Relaxed structures: Fm-3m CaSe(100) on Fm-3m Li2Se(111)

5 cells of CaSe(100) on 6 of Li2Se(111), with [011] along [10-1]; the film is strained by +4.5% and +0.6% in the plane and −0.8% along its normal. The learned potential PET-MAD placed the film on the substrate, for up to three pairs of terminations. DFT then relaxed up to 6 Å on each side of the interface, with the rest of the substrate held and the rest of the film rigid, and the same atoms of each slab alone.

The interface (35 Ca, 72 Li and 71 Se atoms), relaxed in r2SCAN+rVV10:
178
Lattice="4.2101 0 0 0 21.8761 0 0 0 51.84" pbc="T T F"
Li 0.002 0.001 6.519
Li 2.107 3.648 6.519
Li 0.002 7.293 6.519
Li 2.107 10.94 6.519
Li 0.002 14.586 6.519
Li 2.107 18.232 6.519
Se 2.106 1.215 7.192
Se 0.001 4.861 7.192
Se 2.106 8.507 7.192
Se 0.001 12.153 7.192
Se 2.106 15.799 7.192
Se 0.001 19.445 7.192
Li 0.004 2.435 8.089
Li 2.109 6.081 8.089
Li 0.004 9.727 8.089
Li 2.109 13.373 8.089
Li 0.004 17.019 8.089
Li 2.109 20.665 8.089
Li 2.104 1.214 9.781
Li 4.209 4.86 9.781
Li 2.104 8.506 9.781
Li 4.209 12.152 9.781
Li 2.104 15.798 9.781
Li 4.209 19.444 9.781
Se 4.207 2.43 10.652
Se 2.102 6.076 10.652
Se 4.207 9.722 10.652
Se 2.102 13.368 10.652
Se 4.207 17.014 10.652
Se 2.102 20.66 10.652
Li 0 0 11.493
Li 2.105 3.646 11.493
Li 0 7.292 11.493
Li 2.105 10.938 11.493
Li 0 14.584 11.493
Li 2.105 18.23 11.493
Li 0 2.431 13.212
Li 2.105 6.077 13.212
Li 0 9.723 13.212
Li 2.105 13.369 13.212
Li 0 17.015 13.212
Li 2.105 20.661 13.212
Se 0 0 14.072
Se 2.105 3.646 14.072
Se 0 7.292 14.072
Se 2.105 10.938 14.072
Se 0 14.584 14.072
Se 2.105 18.23 14.072
Li 2.105 1.215 14.931
Li 0 4.861 14.931
Li 2.105 8.507 14.931
Li 0 12.153 14.931
Li 2.105 15.799 14.931
Li 0 19.445 14.931
Li 0 0 16.65
Li 2.105 3.646 16.65
Li 0 7.292 16.65
Li 2.105 10.938 16.65
Li 0 14.584 16.65
Li 2.105 18.23 16.65
Se 2.105 1.215 17.509
Se 0 4.861 17.509
Se 2.105 8.507 17.509
Se 0 12.153 17.509
Se 2.105 15.799 17.509
Se 0 19.445 17.509
Li 0 2.431 18.368
Li 2.105 6.077 18.368
Li 0 9.723 18.368
Li 2.105 13.369 18.368
Li 0 17.015 18.368
Li 2.105 20.661 18.368
Li 2.105 1.215 20.087
Li 0 4.861 20.087
Li 2.105 8.507 20.087
Li 0 12.153 20.087
Li 2.105 15.799 20.087
Li 0 19.445 20.087
Se 4.186 9.726 20.83
Se 2.104 6.063 20.884
Se 2.137 13.369 20.901
Se 4.191 2.447 21.017
Se 4.197 16.999 20.998
Se 2.129 20.658 21.02
Li 4.208 7.313 21.64
Li 2.066 10.944 21.665
Li 0.053 14.533 21.824
Li 0.043 0.019 21.912
Li 2.073 3.676 21.854
Li 2.081 18.194 21.907
Li 4.147 9.807 23.285
Li 2.05 6.112 23.374
Li 2.194 13.268 23.442
Li 0.007 2.565 23.619
Li 0.002 16.873 23.615
Li 2.144 20.676 23.635
Se 0.032 7.431 24.127
Se 1.97 10.889 24.179
Se 0.167 14.344 24.41
Se 0.172 0.078 24.543
Se 1.924 3.889 24.543
Li 2.14 8.541 24.491
Se 1.995 18.095 24.559
Li 4.013 11.809 25.169
Li 2.383 1.523 25.309
Li 3.892 5.321 25.27
Li 2.338 15.534 25.253
Li 4.035 19.461 25.294
Se 3.381 6.463 27.649
Se 3.322 2.081 27.716
Ca 1.37 4.241 27.712
Ca 1.199 8.742 27.7
Se 3.418 10.991 27.657
Ca 1.21 13.231 27.736
Se 3.238 15.385 27.735
Ca 1.255 17.559 27.706
Ca 1.128 21.795 27.735
Se 3.35 19.676 27.755
Ca 3.339 2.139 30.629
Se 1.247 4.335 30.621
Ca 3.361 6.508 30.586
Se 1.255 8.732 30.581
Ca 3.363 10.946 30.591
Se 1.232 13.132 30.62
Ca 3.314 15.342 30.632
Se 1.219 17.505 30.636
Ca 3.338 19.671 30.649
Se 1.228 21.849 30.64
Se 3.344 2.172 33.552
Ca 1.239 4.36 33.552
Se 3.344 6.548 33.552
Ca 1.239 8.735 33.552
Se 3.344 10.923 33.552
Ca 1.239 13.11 33.552
Se 3.344 15.298 33.552
Ca 1.239 17.485 33.552
Se 3.344 19.673 33.552
Ca 1.239 21.861 33.552
Ca 3.344 2.172 36.49
Se 1.239 4.36 36.49
Ca 3.344 6.548 36.49
Se 1.239 8.735 36.49
Ca 3.344 10.923 36.49
Se 1.239 13.11 36.49
Ca 3.344 15.298 36.49
Se 1.239 17.485 36.49
Ca 3.344 19.673 36.49
Se 1.239 21.861 36.49
Se 3.344 2.172 39.428
Ca 1.239 4.36 39.428
Se 3.344 6.548 39.428
Ca 1.239 8.735 39.428
Se 3.344 10.923 39.428
Ca 1.239 13.11 39.428
Se 3.344 15.298 39.428
Ca 1.239 17.485 39.428
Se 3.344 19.673 39.428
Ca 1.239 21.861 39.428
Se 1.237 4.359 42.341
Se 1.237 8.734 42.341
Se 1.237 13.109 42.341
Se 1.237 17.485 42.341
Se 1.237 21.86 42.341
Ca 3.347 2.173 42.384
Ca 3.347 6.548 42.384
Ca 3.347 10.923 42.384
Ca 3.347 15.299 42.384
Ca 3.347 19.674 42.384
Ca 1.241 4.358 45.211
Ca 1.241 8.734 45.211
Ca 1.241 13.109 45.211
Ca 1.241 17.484 45.211
Ca 1.241 21.859 45.211
Se 3.344 2.171 45.321
Se 3.344 6.546 45.321
Se 3.344 10.922 45.321
Se 3.344 15.297 45.321
Se 3.344 19.672 45.321

The strained slab of Fm-3m CaSe(100) alone (35 Ca and 35 Se atoms), relaxed in r2SCAN+rVV10:
70
Lattice="4.2101 0 0 0 21.8761 0 0 0 30.72" pbc="T T F"
Se 3.342 2.171 6.529
Se 3.342 6.545 6.528
Se 3.342 10.921 6.529
Se 3.343 15.296 6.529
Se 3.342 19.672 6.529
Ca 1.244 4.357 6.641
Ca 1.239 8.733 6.641
Ca 1.24 13.108 6.64
Ca 1.239 17.484 6.641
Ca 1.242 21.859 6.64
Ca 3.344 2.17 9.466
Se 1.237 4.36 9.508
Ca 3.341 6.545 9.466
Se 1.236 8.734 9.508
Ca 3.342 10.921 9.466
Se 1.237 13.11 9.508
Ca 3.346 15.297 9.466
Se 1.236 17.484 9.508
Ca 3.342 19.673 9.465
Se 1.237 21.86 9.508
Se 3.344 2.172 12.422
Ca 1.239 4.36 12.422
Se 3.344 6.548 12.422
Ca 1.239 8.735 12.422
Se 3.344 10.923 12.422
Ca 1.239 13.11 12.422
Se 3.344 15.298 12.422
Ca 1.239 17.485 12.422
Se 3.344 19.673 12.422
Ca 1.239 21.861 12.422
Ca 3.344 2.172 15.36
Se 1.239 4.36 15.36
Ca 3.344 6.548 15.36
Se 1.239 8.735 15.36
Ca 3.344 10.923 15.36
Se 1.239 13.11 15.36
Ca 3.344 15.298 15.36
Se 1.239 17.485 15.36
Ca 3.344 19.673 15.36
Se 1.239 21.861 15.36
Se 3.344 2.172 18.298
Ca 1.239 4.36 18.298
Se 3.344 6.548 18.298
Ca 1.239 8.735 18.298
Se 3.344 10.923 18.298
Ca 1.239 13.11 18.298
Se 3.344 15.298 18.298
Ca 1.239 17.485 18.298
Se 3.344 19.673 18.298
Ca 1.239 21.861 18.298
Se 1.237 4.359 21.211
Se 1.237 8.734 21.211
Se 1.237 13.109 21.211
Se 1.237 17.485 21.211
Se 1.237 21.86 21.211
Ca 3.347 2.173 21.255
Ca 3.347 6.548 21.255
Ca 3.347 10.923 21.255
Ca 3.347 15.299 21.255
Ca 3.347 19.674 21.255
Ca 1.241 4.358 24.081
Ca 1.241 8.734 24.081
Ca 1.241 13.109 24.081
Ca 1.241 17.484 24.081
Ca 1.241 21.859 24.081
Se 3.344 2.171 24.192
Se 3.344 6.546 24.192
Se 3.344 10.922 24.192
Se 3.344 15.297 24.192
Se 3.344 19.672 24.192
